Relaxed crystal structures

CuRhS2 (P3m1), relaxed in r2SCAN:
{"group": "P3m1", "cell": {"a": 3.507, "c": 6.072}, "sites": [["Rh", "1a", 0, 0, 0], ["S", "1b", "1/3", "2/3", 0.2396], ["S", "1c", "2/3", "1/3", 0.8079], ["Cu", "1c", "2/3", "1/3", 0.4484]]}

ZnPtS2 (P42/mmc), relaxed in r2SCAN:
{"group": "P4_2/mmc", "cell": {"a": 3.659, "c": 11.462}, "sites": [["Pt", "2b", 0.5, 0.5, 0], ["Zn", "2e", 0, 0, 0.25], ["S", "4i", 0, 0.5, 0.1289]]}

CuBS2 (C222), relaxed in r2SCAN:
{"group": "C222", "cell": {"a": 5.093, "b": 13.646, "c": 4.861}, "sites": [["B", "2a", 0, 0, 0], ["B", "4h", 0, 0.1653, 0.5], ["Cu", "2c", 0.5, 0, 0.5], ["Cu", "4g", 0, 0.331, 0], ["S", "8l", 0.2058, 0.0846, 0.2402], ["S", "4k", 0.25, 0.25, 0.6949]]}

CoAuS2 (R-3m), relaxed in r2SCAN:
{"group": "R-3m", "cell": {"a": 3.358, "c": 20.705}, "sites": [["Au", "3a", 0, 0, 0], ["Co", "3b", 0, 0, 0.5], ["S", "6c", 0, 0, 0.1117]]}

CuBS2 (P63/m), relaxed in r2SCAN:
{"group": "P6_3/m", "cell": {"a": 11.744, "c": 3.935}, "sites": [["Cu", "6h", 0.2581, 0.2678, 0.25], ["B", "6h", 0.4999, 0.2255, 0.25], ["S", "6h", 0.3218, 0.1141, 0.25], ["S", "6h", 0.5485, 0.3975, 0.25]]}

CuBS2 (P-1), relaxed in r2SCAN:
{"group": "P-1", "cell": {"a": 10.67, "b": 11.95, "c": 3.926, "alpha": 77.34, "beta": 103.65, "gamma": 114.05}, "sites": [["Cu", "2i", 0.2494, 0.3075, 0.2196], ["Cu", "2i", 0.7425, 0.9661, 0.1329], ["Cu", "2i", 0.0392, 0.7259, 0.3929], ["B", "2i", 0.4934, 0.2232, 0.3353], ["B", "2i", 0.7642, 0.2399, 0.2035], ["B", "2i", 0.7339, 0.4655, 0.333], ["S", "2i", 0.3059, 0.1378, 0.3255], ["S", "2i", 0.872, 0.1685, 0.1068], ["S", "2i", 0.8041, 0.6305, 0.3575], ["S", "2i", 0.5556, 0.3826, 0.4079], ["S", "2i", 0.5872, 0.1384, 0.2535], ["S", "2i", 0.8467, 0.4077, 0.2014]]}
